Relaxed surfaces of YMg3AsS3O16 (P-4m2)

Miller indices refer to the conventional cell with roughly a = 6.7 Å, c = 5.9 Å. A slab's termination, or an adsorbate's site, needn't be the most stable one. Unless it was free, the lattice is the bulk crystal's, which may come from another functional.

A (100) slab (2 As, 6 Mg, 32 O, 6 S and 2 Y atoms), relaxed in r2SCAN with the first 20 atoms held:
48
Lattice="5.9432 0 0 0 6.6657 0 0 0 27.7717" pbc="T T F"
Y 0 0 12.152
As 2.972 0 12.152
O 1.901 1.304 12.152
O 5.295 2.185 12.152
Mg 1.474 3.333 12.152
S 4.369 3.333 12.152
O 5.295 4.48 12.152
O 1.901 5.362 12.152
O 3.479 3.333 13.33
O 4.043 0 13.456
O 0.648 0 14.337
O 0.916 3.333 14.316
S 1.574 0 15.485
Mg 4.469 0 15.485
O 2.464 1.178 15.485
O 5.027 2.164 15.485
S 0 3.333 15.485
Mg 2.972 3.333 15.485
O 5.027 4.502 15.485
O 2.464 5.488 15.485
O 0.644 0 7.573
O 0.907 3.333 7.706
S 1.6 0 8.671
O 2.527 1.169 8.684
O 2.527 5.496 8.684
O 4.978 2.164 8.819
S 5.903 3.333 8.815
O 4.978 4.501 8.819
Mg 4.702 0 8.937
Mg 2.737 3.333 8.997
O 0.726 0 9.904
O 0.85 3.333 10.042
O 4.052 0 10.857
O 3.465 3.333 10.985
O 0.65 0 16.64
O 0.934 3.333 16.641
O 3.945 0 17.538
O 3.505 3.333 17.582
Mg 1.628 3.333 18.616
Y 5.853 0 18.828
O 5.333 2.192 18.774
S 4.391 3.333 18.798
O 5.333 4.474 18.774
As 2.939 0 18.923
O 1.82 1.287 18.963
O 1.82 5.378 18.963
O 3.496 3.333 19.935
O 4.052 0 20.158

A (112) slab (5 As, 15 Mg, 80 O, 15 S and 5 Y atoms), relaxed in r2SCAN with the first 40 atoms held:
120
Lattice="9.4267 0 0 0 11.1438 0 0 0 28.1504" pbc="T T F"
O 6.259 8.673 11.837
O 0.827 0.37 11.896
O 6.237 3.195 11.945
O 0.922 6.106 11.976
O 3.791 0.976 12.677
O 7.881 7.301 12.703
O 7.903 1.786 12.833
O 3.19 3.736 12.803
O 8.6 10.116 12.777
O 3.887 6.55 12.859
O 3.168 9.365 12.934
O 8.505 4.546 12.959
O 1.524 2.327 13.692
O 5.54 5.151 13.741
O 5.635 10.56 13.661
O 1.545 7.992 13.799
S 2.357 3.506 14
Mg 0 0.767 14.075
As 4.713 0.767 14.075
Mg 7.07 3.56 14.085
Y 0 6.339 14.075
S 4.713 6.339 14.075
Mg 7.07 9.119 14.065
S 2.357 9.172 14.15
O 1.545 4.686 14.351
O 5.54 7.527 14.409
O 5.635 2.118 14.489
O 1.524 10.351 14.459
O 3.168 3.314 15.217
O 8.505 8.133 15.191
O 3.887 6.128 15.291
O 3.19 8.942 15.347
O 7.903 10.893 15.317
O 8.6 2.563 15.373
O 7.881 5.378 15.448
O 3.791 0.559 15.473
O 0.922 6.573 16.175
O 6.237 9.484 16.206
O 0.827 1.164 16.255
O 6.259 4.005 16.313
O 3.904 9.064 7.492
O 2.934 0.545 7.684
O 3.956 3.352 7.907
O 3.234 6.287 7.914
O 1.488 4.79 8.623
O 5.903 7.408 8.578
O 1.353 10.095 8.651
S 2.124 0.199 8.789
O 5.693 1.935 8.819
As 4.773 8.634 8.772
O 1.06 1.303 9.003
S 4.764 3.07 9.04
S 2.37 5.953 8.982
Y 0.159 3.19 9.103
Mg 6.698 5.895 9.375
O 1.431 7.066 9.392
O 5.675 10.022 9.436
Mg 6.793 0.396 9.482
O 5.616 4.269 9.459
Mg 0.3 8.658 9.492
O 2.865 0.216 10.116
O 8.476 4.915 10.12
O 3.954 2.859 10.311
O 3.087 5.64 10.279
O 7.957 7.691 10.324
O 3.86 8.443 10.303
O 7.886 2.149 10.406
O 8.595 10.491 10.358
O 0.927 3.403 11.111
O 6.228 6.324 11.244
O 0.86 9.147 11.322
O 6.235 0.824 11.359
Mg 2.575 7.349 11.444
Y 4.58 10.251 11.42
Mg 2.441 1.88 11.53
Mg 4.582 4.581 11.483
S 7.075 7.513 11.5
As 9.414 4.773 11.551
S 0.006 10.333 11.587
S 7.063 2.017 11.654
S 7.063 10.662 16.497
S 0.006 2.345 16.564
As 9.414 7.906 16.599
Mg 2.441 10.798 16.62
Y 4.58 2.428 16.731
S 7.075 5.165 16.65
Mg 2.575 5.329 16.706
Mg 4.582 8.098 16.667
O 6.235 0.71 16.791
O 0.86 3.531 16.828
O 6.228 6.355 16.906
O 0.927 9.276 17.039
O 7.886 10.529 17.745
O 8.595 2.187 17.792
O 3.86 4.236 17.847
O 7.957 4.987 17.826
O 3.954 9.819 17.839
O 3.087 7.038 17.872
O 2.865 1.319 18.034
O 8.476 7.764 18.031
Mg 6.793 1.139 18.668
O 5.675 2.656 18.714
Mg 0.3 4.021 18.658
O 5.616 8.409 18.692
O 1.431 5.612 18.759
Mg 6.698 6.784 18.775
Y 0.159 9.488 19.047
O 1.06 0.232 19.147
S 4.764 9.609 19.11
S 2.37 6.726 19.168
O 5.693 10.743 19.331
S 2.124 1.335 19.362
As 4.773 4.044 19.378
O 1.353 2.583 19.499
O 1.488 7.888 19.527
O 5.903 5.27 19.573
O 3.234 6.391 20.237
O 3.956 9.326 20.243
O 2.934 0.989 20.467
O 3.904 3.614 20.658

A (110) slab (3 As, 9 Mg, 48 O, 9 S and 3 Y atoms), relaxed in r2SCAN with the first 24 atoms held:
72
Lattice="5.9432 0 0 0 9.4267 0 0 0 28.8384" pbc="T T F"
O 0.648 1.545 12.385
O 2.464 3.19 12.363
O 3.479 6.237 12.363
O 5.295 7.881 12.385
S 1.574 2.357 13.196
Mg 4.469 2.357 13.196
Mg 1.474 7.07 13.196
S 4.369 7.07 13.196
O 2.464 1.524 14.029
O 0.648 3.168 14.008
O 5.295 6.259 14.008
O 3.479 7.903 14.029
O 4.043 3.791 14.631
O 1.901 5.635 14.631
O 5.027 0.827 14.726
O 0.916 8.6 14.726
S 0 0 15.553
Mg 2.972 0 15.553
Y 0 4.713 15.553
As 2.972 4.713 15.553
O 0.916 0.827 16.38
O 5.027 8.6 16.38
O 1.901 3.791 16.475
O 4.043 5.635 16.475
O 3.248 1.955 7.656
O 5.011 3.681 7.692
O 0.926 5.756 7.686
O 2.693 7.48 7.656
S 4.282 2.679 8.424
S 1.659 6.754 8.422
Mg 1.541 2.505 8.817
Mg 4.4 6.92 8.815
O 5.331 1.729 9.013
O 0.612 7.702 9.017
O 3.448 3.276 9.55
O 2.495 6.15 9.543
O 1.883 0.881 9.889
O 4.059 8.546 9.888
O 0.883 3.869 10.154
O 5.058 5.559 10.155
Y 5.942 9.425 10.707
As 2.971 0 10.829
S 0 4.714 10.981
Mg 2.971 4.717 10.951
O 4.064 0.938 11.704
O 1.879 8.489 11.704
O 5.023 3.904 11.803
O 0.922 5.524 11.8
O 0.668 6.399 16.955
O 2.532 7.975 16.998
O 3.527 1.527 17.201
O 5.316 3.204 17.19
S 1.562 7.188 17.801
Mg 1.578 2.102 17.863
Mg 4.413 7.204 17.868
S 4.417 2.394 18.033
O 0.69 8.075 18.573
O 2.389 6.325 18.659
O 3.468 3.232 18.817
O 5.346 1.62 18.868
O 5.018 5.735 19.14
O 4.014 8.543 19.379
O 1.898 1.038 19.591
Mg 2.915 4.88 19.961
As 3.037 0.048 20.442
O 0.89 4.823 20.5
S 5.563 5.598 20.535
Y 0.044 9.194 20.452
O 5.77 6.919 21.128
O 4.49 4.854 21.244
O 4.236 0.785 21.356
O 1.966 8.581 21.357

A (210) slab (4 As, 12 Mg, 64 O, 12 S and 4 Y atoms), relaxed in r2SCAN with the first 44 atoms held:
96
Lattice="5.9432 0 0 0 14.905 0 0 0 29.4167" pbc="T T F"
O 0.916 0.968 12.242
O 3.479 8.416 12.234
O 2.464 3.418 12.324
O 1.901 10.758 12.38
O 5.027 2.536 12.765
O 0.648 4.985 12.824
O 5.295 9.969 12.775
O 4.043 12.507 12.964
S 0 1.49 13.288
Mg 2.972 1.49 13.288
Mg 1.474 8.943 13.288
S 4.369 8.943 13.288
O 4.043 5.379 13.612
O 5.027 0.445 13.811
O 5.295 7.917 13.801
O 0.648 12.901 13.752
O 1.901 7.128 14.195
O 0.916 2.013 14.334
O 3.479 9.47 14.341
O 2.464 14.468 14.252
Y 0 5.962 14.778
As 2.972 5.962 14.778
S 1.574 13.414 14.778
Mg 4.469 13.414 14.778
O 3.479 2.454 15.215
O 0.916 9.911 15.223
O 2.464 12.361 15.305
O 1.901 4.796 15.361
O 5.027 11.479 15.746
O 5.295 4.007 15.756
O 0.648 13.928 15.805
O 4.043 6.545 15.945
Mg 1.474 2.981 16.269
S 4.369 2.981 16.269
S 0 10.433 16.269
Mg 2.972 10.433 16.269
O 4.043 14.322 16.593
O 0.648 6.939 16.733
O 5.295 1.955 16.782
O 5.027 9.388 16.792
O 1.901 1.166 17.176
O 2.464 8.506 17.233
O 3.479 3.508 17.322
O 0.916 10.956 17.315
O 4.187 2.605 7.578
O 1.842 4.082 8.083
As 3.014 3.047 8.69
Y 0.041 2.996 8.798
O 1.968 1.819 9.302
O 1.422 7.838 9.267
O 3.524 14.436 9.284
O 5.362 1.082 9.79
O 4.064 3.714 9.905
O 5.027 7.643 10.012
O 0.224 9.803 10.079
S 0.38 8.36 10.199
S 4.441 0.024 10.29
Mg 1.695 0.074 10.486
Mg 2.982 7.505 10.54
O 3.967 11.358 10.597
O 0.668 4.019 10.741
O 5.391 13.913 10.782
O 1.838 13.059 11.16
O 2.505 5.543 11.293
O 3.574 0.566 11.4
O 0.962 7.995 11.545
Y 5.892 11.804 11.625
S 1.579 4.502 11.793
As 2.96 11.932 11.783
Mg 4.365 4.229 11.888
Mg 4.673 7.456 17.629
As 2.967 0.005 17.74
S 1.542 7.507 17.813
Y 5.935 14.871 17.852
O 0.741 4.048 18.123
O 3.453 11.337 18.071
O 2.451 6.459 18.341
O 1.888 13.774 18.36
O 4.897 5.667 18.674
O 0.619 8.045 18.796
O 4.03 0.576 18.916
O 5.306 12.771 18.93
Mg 2.642 4.524 19.021
Mg 1.56 11.936 18.953
S 5.82 4.634 19.212
S 4.312 11.665 19.285
O 4.869 3.615 19.748
O 5.118 10.552 19.725
O 0.588 1.087 19.852
O 2.371 2.799 20.09
O 0.806 5.138 20.205
O 3.28 12.126 20.238
Mg 4.302 1.817 20.43
S 1.514 1.785 20.84
O 2.559 0.889 21.37
O 0.624 2.37 21.817
